Relaxed structures: W3GaC2

Biaxial strain was applied to W3GaC2 in the (0001) plane. Positive strain is tensile. Indices refer to the conventional cell of the ordered crystal (P63/mmc). The atoms and the rest of the lattice relaxed, so that the only stress is the imposed one.

W3GaC2 (P63/mmc), relaxed in PBEsol (GPAW):
{"group": "P6_3/mmc", "cell": {"a": 3.048, "c": 18.244}, "sites": [["C", "4f", "1/3", "2/3", 0.5704], ["Ga", "2b", 0, 0, 0.25], ["W", "2a", 0, 0, 0], ["W", "4f", "1/3", "2/3", 0.1328]]}

W3GaC2 (P63/mmc), relaxed in LDA (VASP):
{"group": "P6_3/mmc", "cell": {"a": 3.04, "c": 18.074}, "sites": [["C", "4f", "1/3", "2/3", 0.5708], ["Ga", "2b", 0, 0, 0.25], ["W", "2a", 0, 0, 0], ["W", "4f", "1/3", "2/3", 0.1338]]}

W3GaC2 (P63/mmc), -0.8% biaxial strain in the (0001) plane, relaxed in r2SCAN (VASP):
{"group": "P6_3/mmc", "cell": {"a": 3.041, "c": 18.417}, "sites": [["C", "4f", "1/3", "2/3", 0.5706], ["Ga", "2b", 0, 0, 0.25], ["W", "2a", 0, 0, 0], ["W", "4f", "1/3", "2/3", 0.1335]]}

W3GaC2 (P63/mmc), -0.8% biaxial strain in the (0001) plane, relaxed in PBEsol (GPAW):
{"group": "P6_3/mmc", "cell": {"a": 3.024, "c": 18.375}, "sites": [["C", "4f", "1/3", "2/3", 0.5703], ["Ga", "2b", 0, 0, 0.25], ["W", "2a", 0, 0, 0], ["W", "4f", "1/3", "2/3", 0.1331]]}

W3GaC2 (P63/mmc), -1.6% biaxial strain in the (0001) plane, relaxed in r2SCAN (VASP):
{"group": "P6_3/mmc", "cell": {"a": 3.016, "c": 18.572}, "sites": [["C", "4f", "1/3", "2/3", 0.5705], ["Ga", "2b", 0, 0, 0.25], ["W", "2a", 0, 0, 0], ["W", "4f", "1/3", "2/3", 0.1338]]}

W3GaC2 (P63/mmc), -1.6% biaxial strain in the (0001) plane, relaxed in PBEsol (GPAW):
{"group": "P6_3/mmc", "cell": {"a": 3.0, "c": 18.526}, "sites": [["C", "4f", "1/3", "2/3", 0.5703], ["Ga", "2b", 0, 0, 0.25], ["W", "2a", 0, 0, 0], ["W", "4f", "1/3", "2/3", 0.1334]]}

W3GaC2 (P63/mmc), -2.4% biaxial strain in the (0001) plane, relaxed in r2SCAN (VASP):
{"group": "P6_3/mmc", "cell": {"a": 2.992, "c": 18.749}, "sites": [["C", "4f", "1/3", "2/3", 0.5706], ["Ga", "2b", 0, 0, 0.25], ["W", "2a", 0, 0, 0], ["W", "4f", "1/3", "2/3", 0.1343]]}

W3GaC2 (P63/mmc), -2.4% biaxial strain in the (0001) plane, relaxed in PBEsol (GPAW):
{"group": "P6_3/mmc", "cell": {"a": 2.975, "c": 18.7}, "sites": [["C", "4f", "1/3", "2/3", 0.5704], ["Ga", "2b", 0, 0, 0.25], ["W", "2a", 0, 0, 0], ["W", "4f", "1/3", "2/3", 0.1339]]}

W3GaC2 (P63/mmc), -2.4% biaxial strain in the (0001) plane, relaxed in LDA (VASP):
{"group": "P6_3/mmc", "cell": {"a": 2.967, "c": 18.548}, "sites": [["C", "4f", "1/3", "2/3", 0.5708], ["Ga", "2b", 0, 0, 0.25], ["W", "2a", 0, 0, 0], ["W", "4f", "1/3", "2/3", 0.1347]]}

W3GaC2 (P63/mmc), -2.4% biaxial strain in the (0001) plane, other dimensions held, relaxed in r2SCAN (VASP):
{"group": "P6_3/mmc", "cell": {"a": 2.992, "c": 18.276}, "sites": [["C", "4f", "1/3", "2/3", 0.571], ["Ga", "2b", 0, 0, 0.25], ["W", "2a", 0, 0, 0], ["W", "4f", "1/3", "2/3", 0.1352]]}

W3GaC2 (P63/mmc), -2.4% biaxial strain in the (0001) plane, other dimensions held, relaxed in PBEsol (GPAW):
{"group": "P6_3/mmc", "cell": {"a": 2.975, "c": 18.238}, "sites": [["C", "4f", "1/3", "2/3", 0.5708], ["Ga", "2b", 0, 0, 0.25], ["W", "2a", 0, 0, 0], ["W", "4f", "1/3", "2/3", 0.1347]]}
